Relaxed structures: GaAs0.6875Sb0.3125/GaAs0.875Sb0.125 on AlAs0.875Sb0.125(001)

Each layer is strained to the substrate's lattice, and an alloy is one quasirandom cell.

A superlattice of the two layers (As39Ga48Sb9), relaxed in r2SCAN:
96
Lattice="8.1006 0 0 0 8.1006 0 0 0 34.6383" pbc="T T T"
Ga 3.939 8.099 0.726
Ga 0.004 4.066 0.817
Ga 4.044 4.054 0.796
Ga 0.108 8.085 0.754
As 2.031 4.06 2.231
As 6.067 4.061 2.234
As 2.034 8.093 2.232
Sb 6.065 8.09 2.217
Ga 2.025 2.018 3.625
Ga 2.038 6.085 3.65
Ga 6.072 2.106 3.713
Ga 6.062 5.994 3.745
As 0.027 2.026 5.068
As 4.02 2.027 5.075
As 0.03 6.077 5.081
As 4.02 6.073 5.131
Ga 0.09 4.048 6.449
Ga 0.007 0.005 6.506
Ga 4.045 0.029 6.537
Ga 3.952 4.023 6.488
As 6.096 0.036 7.95
As 2.002 4.023 7.942
As 2.009 0.02 7.952
Sb 6.09 4.035 7.968
Ga 2.022 6.056 9.303
Ga 1.954 2.037 9.405
Ga 6.075 6.187 9.412
Ga 6.179 1.936 9.512
As 0.048 2.03 10.971
Sb 4.032 2.025 10.979
Sb 0.034 6.076 10.96
Sb 4.014 6.069 10.969
Ga 0.107 0.091 12.452
Ga 0.003 3.967 12.516
Ga 4.058 4.045 12.612
Ga 3.928 8.098 12.553
As 1.991 0.02 13.993
Sb 6.093 0.012 13.977
As 2.007 4.031 13.982
As 6.102 4.023 13.999
Ga 2.021 2.018 15.413
Ga 1.998 6.083 15.375
Ga 6.078 2.101 15.515
Ga 6.1 5.986 15.475
As 4.015 6.071 16.806
As 0.035 2.027 16.87
As 4.014 2.027 16.858
As 0.034 6.07 16.86
Ga 0.113 4.052 18.248
Ga 3.935 4.064 18.219
Ga 0.006 8.097 18.289
Ga 4.044 8.085 18.262
As 2.034 4.057 19.742
Sb 6.065 4.059 19.694
As 2.033 8.092 19.7
As 6.066 8.092 19.696
Ga 2.038 2.011 21.122
Ga 2.027 6.088 21.144
Ga 6.06 1.94 21.178
Ga 6.072 6.162 21.203
As 0.01 2.007 22.525
As 4.038 2.004 22.578
As 0.01 6.093 22.576
As 4.038 6.096 22.586
Ga 8.1 4.024 23.94
Ga 0.01 0.026 23.96
Ga 4.037 0.001 24.005
Ga 4.051 4.048 23.974
As 2.003 0.019 25.373
As 6.095 0.019 25.376
As 2.007 4.031 25.372
As 6.094 4.029 25.374
Ga 1.941 6.09 26.73
Ga 6.167 6.076 26.745
Ga 2.019 2.009 26.809
Ga 6.08 2.022 26.829
As 0.011 2.008 28.233
As 4.035 1.995 28.236
As 0.015 6.095 28.228
Sb 4.043 6.09 28.239
Ga 0.068 4.048 29.6
Ga 0.003 0.006 29.693
Ga 3.963 3.948 29.682
Ga 4.049 0.084 29.782
As 1.996 4.029 31.105
As 2.004 0.02 31.155
As 6.096 0.027 31.167
Sb 6.088 4.035 31.154
Ga 2.022 6.053 32.522
Ga 1.997 2.048 32.562
Ga 6.074 6.165 32.637
Ga 6.099 1.946 32.682
As 0.036 2.029 34.049
As 4.012 2.032 33.997
As 0.034 6.072 33.993
As 4.012 6.072 33.986
